Relaxed crystal structures

SrCuIn5 (P4/nmm), relaxed in r2SCAN:
{"group": "P4/nmm", "origin": 2, "cell": {"a": 4.54, "c": 17.794}, "sites": [["Sr", "2c", 0.25, 0.25, 0.1697], ["Cu", "2c", 0.25, 0.25, 0.5855], ["In", "2a", 0.75, 0.25, 0], ["In", "2b", 0.75, 0.25, 0.5], ["In", "2c", 0.25, 0.25, 0.8858], ["In", "4f", 0.75, 0.25, 0.3256]]}

SrCuIn5 (P4/mmm), relaxed in r2SCAN:
{"group": "P4/mmm", "cell": {"a": 4.76, "c": 7.688}, "sites": [["Sr", "1a", 0, 0, 0], ["Cu", "1b", 0, 0, 0.5], ["In", "1c", 0.5, 0.5, 0], ["In", "4i", 0, 0.5, 0.3065]]}

SrCuIn5 (P21/m), relaxed in r2SCAN:
{"group": "P2_1/m", "cell": {"a": 7.377, "b": 4.727, "c": 10.551, "beta": 110.08}, "sites": [["Sr", "2e", 0.1367, 0.25, 0.2718], ["Cu", "2e", 0.7258, 0.25, 0.4494], ["In", "2e", 0.5917, 0.25, 0.18], ["In", "2e", 0.1005, 0.25, 0.6025], ["In", "2e", 0.5005, 0.25, 0.6019], ["In", "2e", 0.1822, 0.25, 0.9131], ["In", "2e", 0.7228, 0.25, 0.9119]]}

SrCuIn5 (I4mm), relaxed in r2SCAN:
{"group": "I4mm", "cell": {"a": 4.647, "c": 49.529}, "sites": [["In", "4b", 0, 0.5, 0], ["Cu", "2a", 0, 0, 0.0305], ["In", "4b", 0, 0.5, 0.0611], ["In", "2a", 0, 0, 0.5976], ["Sr", "2a", 0, 0, 0.1265], ["In", "2a", 0, 0, 0.6543], ["In", "4b", 0, 0.5, 0.1919], ["Cu", "2a", 0, 0, 0.2195], ["Sr", "2a", 0, 0, 0.7472], ["In", "2a", 0, 0, 0.2714], ["In", "4b", 0, 0.5, 0.3096], ["In", "2a", 0, 0, 0.846], ["Sr", "2a", 0, 0, 0.3755], ["In", "2a", 0, 0, 0.9024], ["In", "4b", 0, 0.5, 0.4388], ["Cu", "2a", 0, 0, 0.4692]]}

SrCuIn5 (Cmcm), relaxed in r2SCAN:
{"group": "Cmcm", "cell": {"a": 4.571, "b": 33.504, "c": 4.71}, "sites": [["Sr", "4c", 0, 0.4323, 0.25], ["Cu", "4c", 0, 0.2957, 0.25], ["In", "4c", 0, 0.0209, 0.25], ["In", "4c", 0, 0.1045, 0.25], ["In", "4c", 0, 0.6598, 0.25], ["In", "4c", 0, 0.8415, 0.25], ["In", "4c", 0, 0.75, 0.25]]}

SrCuIn5 (I4mm), relaxed in r2SCAN:
{"group": "I4mm", "cell": {"a": 4.709, "c": 48.313}, "sites": [["In", "4b", 0, 0.5, 0], ["Cu", "2a", 0, 0, 0.5267], ["Sr", "2a", 0, 0, 0.0571], ["In", "2a", 0, 0, 0.5797], ["In", "4b", 0, 0.5, 0.1173], ["Cu", "2a", 0, 0, 0.1483], ["In", "4b", 0, 0.5, 0.1786], ["In", "2a", 0, 0, 0.7144], ["Sr", "2a", 0, 0, 0.2431], ["In", "2a", 0, 0, 0.7715], ["In", "4b", 0, 0.5, 0.3073], ["Cu", "2a", 0, 0, 0.3376], ["In", "4b", 0, 0.5, 0.3685], ["In", "2a", 0, 0, 0.9043], ["Sr", "2a", 0, 0, 0.4337], ["In", "2a", 0, 0, 0.9621]]}

SrCuIn5 (P4/nmm), relaxed in r2SCAN:
{"group": "P4/nmm", "origin": 2, "cell": {"a": 4.624, "c": 16.688}, "sites": [["In", "2a", 0.75, 0.25, 0], ["In", "2c", 0.25, 0.25, 0.8884], ["In", "2c", 0.25, 0.25, 0.7158], ["Sr", "2c", 0.25, 0.25, 0.202], ["In", "4f", 0.75, 0.25, 0.4007], ["Cu", "2c", 0.25, 0.25, 0.4913]]}

SrCuIn5 (I4mm), no spin, relaxed in r2SCAN:
{"group": "I4mm", "cell": {"a": 4.709, "c": 48.718}, "sites": [["In", "4b", 0, 0.5, 0], ["Cu", "2a", 0, 0, 0.5258], ["Sr", "2a", 0, 0, 0.0566], ["In", "2a", 0, 0, 0.5782], ["In", "4b", 0, 0.5, 0.1155], ["Cu", "2a", 0, 0, 0.1464], ["In", "4b", 0, 0.5, 0.1765], ["In", "2a", 0, 0, 0.7122], ["Sr", "2a", 0, 0, 0.24], ["In", "2a", 0, 0, 0.7697], ["In", "4b", 0, 0.5, 0.3062], ["Cu", "2a", 0, 0, 0.8375], ["In", "4b", 0, 0.5, 0.3679], ["In", "2a", 0, 0, 0.9045], ["Sr", "2a", 0, 0, 0.4349], ["In", "2a", 0, 0, 0.9624]]}

SrCuIn5 (I-4m2), relaxed in r2SCAN:
{"group": "I-4m2", "cell": {"a": 4.719, "c": 48.413}, "sites": [["Sr", "2a", 0, 0, 0], ["In", "4e", 0, 0, 0.4715], ["In", "4f", 0, 0.5, 0.064], ["In", "4f", 0, 0.5, 0.936], ["Cu", "4e", 0, 0, 0.0941], ["In", "4f", 0, 0.5, 0.125], ["In", "4f", 0, 0.5, 0.8749], ["In", "4e", 0, 0, 0.3392], ["Sr", "4e", 0, 0, 0.1896], ["In", "4e", 0, 0, 0.2813], ["Cu", "2c", 0, 0.5, 0.25], ["In", "2d", 0, 0.5, 0.75]]}

SrCuIn5 (P4bm), relaxed in r2SCAN:
{"group": "P4bm", "cell": {"a": 6.591, "c": 24.448}, "sites": [["In", "4c", 0.1592, 0.6592, 0], ["Cu", "2a", 0, 0, 0.0535], ["In", "4c", 0.2509, 0.7509, 0.1181], ["In", "2b", 0.5, 0, 0.1919], ["Sr", "2a", 0, 0, 0.2509], ["In", "2b", 0.5, 0, 0.3065], ["In", "4c", 0.2501, 0.7501, 0.3828], ["Cu", "2a", 0, 0, 0.4383], ["Sr", "2b", 0.5, 0, 0.4945], ["In", "2a", 0, 0, 0.5435], ["In", "4c", 0.2501, 0.7501, 0.6206], ["In", "2b", 0.5, 0, 0.6942], ["Sr", "2a", 0, 0, 0.7529], ["In", "2b", 0.5, 0, 0.8084], ["In", "4c", 0.2507, 0.7507, 0.8819], ["Cu", "2a", 0, 0, 0.9456]]}

SrCuIn4 (Cmcm), no spin, relaxed in r2SCAN:
{"group": "Cmcm", "cell": {"a": 4.53, "b": 17.178, "c": 7.494}, "sites": [["Sr", "4c", 0, 0.1204, 0.25], ["Cu", "4c", 0, 0.7727, 0.25], ["In", "8f", 0, 0.3131, 0.0514], ["In", "4c", 0, 0.9268, 0.25], ["In", "4b", 0, 0.5, 0]]}

SrCuIn5 (P4mm), relaxed in r2SCAN:
{"group": "P4mm", "cell": {"a": 4.756, "c": 23.807}, "sites": [["Sr", "1a", 0, 0, 0], ["Sr", "1a", 0, 0, 0.3611], ["Sr", "1b", 0.5, 0.5, 0.6338], ["Cu", "1a", 0, 0, 0.1768], ["Cu", "1b", 0.5, 0.5, 0.8213], ["Cu", "1b", 0.5, 0.5, 0.9325], ["In", "1a", 0, 0, 0.5707], ["In", "1a", 0, 0, 0.6875], ["In", "1b", 0.5, 0.5, 0.0394], ["In", "1b", 0.5, 0.5, 0.3095], ["In", "1b", 0.5, 0.5, 0.4259], ["In", "2c", 0.5, 0, 0.115], ["In", "2c", 0.5, 0, 0.2381], ["In", "2c", 0.5, 0, 0.4981], ["In", "2c", 0.5, 0, 0.76], ["In", "2c", 0.5, 0, 0.885]]}

SrCuIn5 (P4mm), no spin, relaxed in r2SCAN:
{"group": "P4mm", "cell": {"a": 4.676, "c": 24.534}, "sites": [["In", "2c", 0.5, 0, 0], ["Cu", "1a", 0, 0, 0.0577], ["In", "2c", 0.5, 0, 0.1219], ["In", "1b", 0.5, 0.5, 0.1942], ["Sr", "1a", 0, 0, 0.2559], ["In", "1b", 0.5, 0.5, 0.3082], ["In", "2c", 0.5, 0, 0.3837], ["Cu", "1a", 0, 0, 0.4383], ["Sr", "1b", 0.5, 0.5, 0.4946], ["In", "1a", 0, 0, 0.543], ["In", "2c", 0.5, 0, 0.6197], ["In", "1b", 0.5, 0.5, 0.6928], ["Sr", "1a", 0, 0, 0.749], ["In", "1b", 0.5, 0.5, 0.8063], ["In", "2c", 0.5, 0, 0.8782], ["Cu", "1a", 0, 0, 0.9415]]}

SrCuIn5 (I4/mmm), relaxed in r2SCAN:
{"group": "I4/mmm", "cell": {"a": 4.757, "c": 95.13}, "sites": [["In", "4c", 0, 0.5, 0], ["Cu", "4e", 0, 0, 0.4868], ["Sr", "4e", 0, 0, 0.0294], ["In", "4e", 0, 0, 0.4602], ["In", "8g", 0, 0.5, 0.0587], ["Cu", "4e", 0, 0, 0.074], ["In", "8g", 0, 0.5, 0.0895], ["In", "4e", 0, 0, 0.3927], ["Sr", "4e", 0, 0, 0.122], ["In", "4e", 0, 0, 0.3638], ["In", "8g", 0, 0.5, 0.1541], ["Cu", "4e", 0, 0, 0.1696], ["In", "8g", 0, 0.5, 0.1849], ["In", "4e", 0, 0, 0.2972], ["Sr", "4e", 0, 0, 0.2157], ["In", "4e", 0, 0, 0.2681], ["In", "4d", 0, 0.5, 0.25]]}

SrCuIn5 (Cmmm), relaxed in r2SCAN:
{"group": "Cmmm", "cell": {"a": 6.703, "b": 47.789, "c": 6.714}, "sites": [["Sr", "2b", 0.5, 0, 0], ["Sr", "2d", 0, 0, 0.5], ["In", "4i", 0, 0.029, 0], ["In", "4j", 0, 0.5287, 0.5], ["In", "16r", 0.2516, 0.0646, 0.2516], ["Cu", "4i", 0, 0.5948, 0], ["Cu", "4j", 0, 0.0948, 0.5], ["In", "16r", 0.2329, 0.1262, 0.2329], ["Cu", "4i", 0, 0.1572, 0], ["In", "4i", 0, 0.21, 0], ["In", "4j", 0, 0.6565, 0.5], ["In", "4j", 0, 0.715, 0.5], ["Sr", "4i", 0, 0.6841, 0], ["Sr", "4j", 0, 0.1845, 0.5], ["In", "8m", 0.25, 0.25, 0.2385]]}

SrCuIn5 (Cmcm), no spin, relaxed in r2SCAN:
{"group": "Cmcm", "cell": {"a": 6.708, "b": 47.895, "c": 6.703}, "sites": [["Sr", "4c", 0, 0.75, 0.25], ["Cu", "4c", 0, 0.2789, 0.25], ["In", "4c", 0, 0.2261, 0.25], ["In", "16h", 0.2384, 0.3081, 0.0118], ["Cu", "4c", 0, 0.8397, 0.25], ["Cu", "4c", 0, 0.6603, 0.25], ["In", "16h", 0.2519, 0.3698, 0.998], ["In", "4c", 0, 0.4054, 0.25], ["In", "4c", 0, 0.4635, 0.25], ["In", "4c", 0, 0.0939, 0.25], ["In", "4c", 0, 0.036, 0.25], ["Sr", "4c", 0, 0.9325, 0.25], ["Sr", "4c", 0, 0.5675, 0.25], ["In", "8e", 0.2513, 0, 0]]}

SrCuIn5 (Cm), relaxed in r2SCAN:
{"group": "Cm", "cell": {"a": 20.096, "b": 6.693, "c": 24.18, "beta": 97.86}, "sites": [["In", "4b", 0.081, 0.2447, 0], ["In", "4b", 0.9168, 0.2381, -0.0033], ["In", "4b", 0.7524, 0.2445, -0.0064], ["In", "4b", 0.1193, 0.2315, 0.2462], ["In", "4b", 0.9634, 0.2319, 0.2474], ["In", "4b", 0.2924, 0.2519, 0.2523], ["In", "4b", 0.3148, 0.2428, 0.3746], ["In", "4b", 0.4758, 0.2409, 0.3713], ["In", "4b", 0.6455, 0.2458, 0.3691], ["In", "4b", 0.36, 0.2315, 0.6211], ["In", "4b", 0.5153, 0.2325, 0.6177], ["In", "4b", 0.6879, 0.2545, 0.6258], ["In", "4b", 0.7143, 0.2314, 0.7482], ["In", "4b", 0.8697, 0.2316, 0.745], ["In", "4b", 0.041, 0.2469, 0.7402], ["In", "2a", 0.012, 0, 0.0784], ["Cu", "2a", 0.0304, 0, 0.1843], ["In", "2a", 0.3451, 0, 0.067], ["In", "2a", 0.6802, 0, 0.0671], ["In", "2a", 0.3664, 0, 0.1833], ["In", "2a", 0.6952, 0, 0.183], ["Sr", "2a", 0.1868, 0, 0.1291], ["Sr", "2a", 0.5221, 0, 0.1298], ["Sr", "2a", 0.8576, 0, 0.1305], ["Cu", "2a", 0.219, 0, 0.311], ["Cu", "2a", 0.5509, 0, 0.3088], ["Cu", "2a", 0.886, 0, 0.3119], ["In", "2a", 0.4099, 0, 0.4523], ["Cu", "2a", 0.426, 0, 0.5574], ["In", "2a", 0.073, 0, 0.4391], ["In", "2a", 0.7403, 0, 0.4422], ["In", "2a", 0.0915, 0, 0.5545], ["In", "2a", 0.7625, 0, 0.5576], ["Sr", "2a", 0.2525, 0, 0.5001], ["Sr", "2a", 0.5825, 0, 0.4989], ["Sr", "2a", 0.917, 0, 0.5], ["Cu", "2a", 0.2826, 0, 0.6851], ["Cu", "2a", 0.6146, 0, 0.683], ["Cu", "2a", 0.947, 0, 0.6811], ["Cu", "2a", 0.804, 0, 0.8093], ["In", "2a", 0.8215, 0, 0.9151], ["In", "2a", 0.1376, 0, 0.8107], ["In", "2a", 0.4671, 0, 0.8094], ["In", "2a", 0.1532, 0, 0.9266], ["In", "2a", 0.4885, 0, 0.9261], ["Sr", "2a", 0.3116, 0, 0.8638], ["Sr", "2a", 0.6465, 0, 0.8649], ["Sr", "2a", 0.9756, 0, 0.8629]]}

SrCuIn5 (C2/c), relaxed in r2SCAN:
{"group": "C2/c", "cell": {"a": 6.637, "b": 64.883, "c": 6.664, "beta": 90.01}, "sites": [["Sr", "4e", 0, 0.049, 0.25], ["Sr", "4e", 0, 0.1808, 0.25], ["Sr", "4e", 0, 0.3192, 0.25], ["Sr", "4e", 0, 0.4507, 0.25], ["Cu", "4e", 0, 0.1153, 0.25], ["Cu", "4e", 0, 0.3849, 0.25], ["Cu", "4e", 0, 0.5688, 0.25], ["Cu", "4e", 0, 0.8384, 0.25], ["In", "4e", 0, 0.5298, 0.25], ["In", "4e", 0, 0.6616, 0.25], ["In", "4e", 0, 0.7049, 0.25], ["In", "4e", 0, 0.7992, 0.25], ["In", "4e", 0, 0.9304, 0.25], ["In", "4e", 0, 0.9736, 0.25], ["In", "8f", 0.1887, 0.2293, 0.4543], ["In", "8f", 0.203, 0.2706, 0.0613], ["In", "8f", 0.2333, 0.1379, 0.5169], ["In", "8f", 0.2334, 0.1379, 0.9829], ["In", "8f", 0.2324, 0.4075, 0.5183], ["In", "8f", 0.2326, 0.4075, 0.9818], ["In", "8f", 0.2396, 0.5, 0]]}

SrCuIn5 (Amm2), no spin, relaxed in r2SCAN:
{"group": "Amm2", "cell": {"a": 6.703, "b": 6.705, "c": 47.841}, "sites": [["In", "8f", 0.2447, 0.2438, 0], ["In", "2a", 0, 0, 0.0398], ["Cu", "2a", 0, 0, 0.0926], ["In", "2b", 0.5, 0, 0.535], ["In", "2b", 0.5, 0, 0.5936], ["Sr", "2b", 0.5, 0, 0.0661], ["Sr", "2a", 0, 0, 0.5661], ["In", "8f", 0.2318, 0.2317, 0.1242], ["Cu", "2b", 0.5, 0, 0.1549], ["Cu", "2a", 0, 0, 0.6549], ["In", "8f", 0.2681, 0.2681, 0.1856], ["Cu", "2b", 0.5, 0, 0.7167], ["In", "2b", 0.5, 0, 0.7692], ["In", "2a", 0, 0, 0.216], ["In", "2a", 0, 0, 0.2742], ["Sr", "2b", 0.5, 0, 0.2452], ["Sr", "2a", 0, 0, 0.7452], ["In", "8f", 0.2561, 0.2564, 0.3083], ["Cu", "2b", 0.5, 0, 0.3394], ["Cu", "2a", 0, 0, 0.8394], ["In", "8f", 0.2486, 0.249, 0.3698], ["In", "2a", 0, 0, 0.4059], ["In", "2b", 0.5, 0, 0.9053], ["In", "2a", 0, 0, 0.4638], ["In", "2b", 0.5, 0, 0.9634], ["Sr", "2b", 0.5, 0, 0.4329], ["Sr", "2a", 0, 0, 0.9321]]}
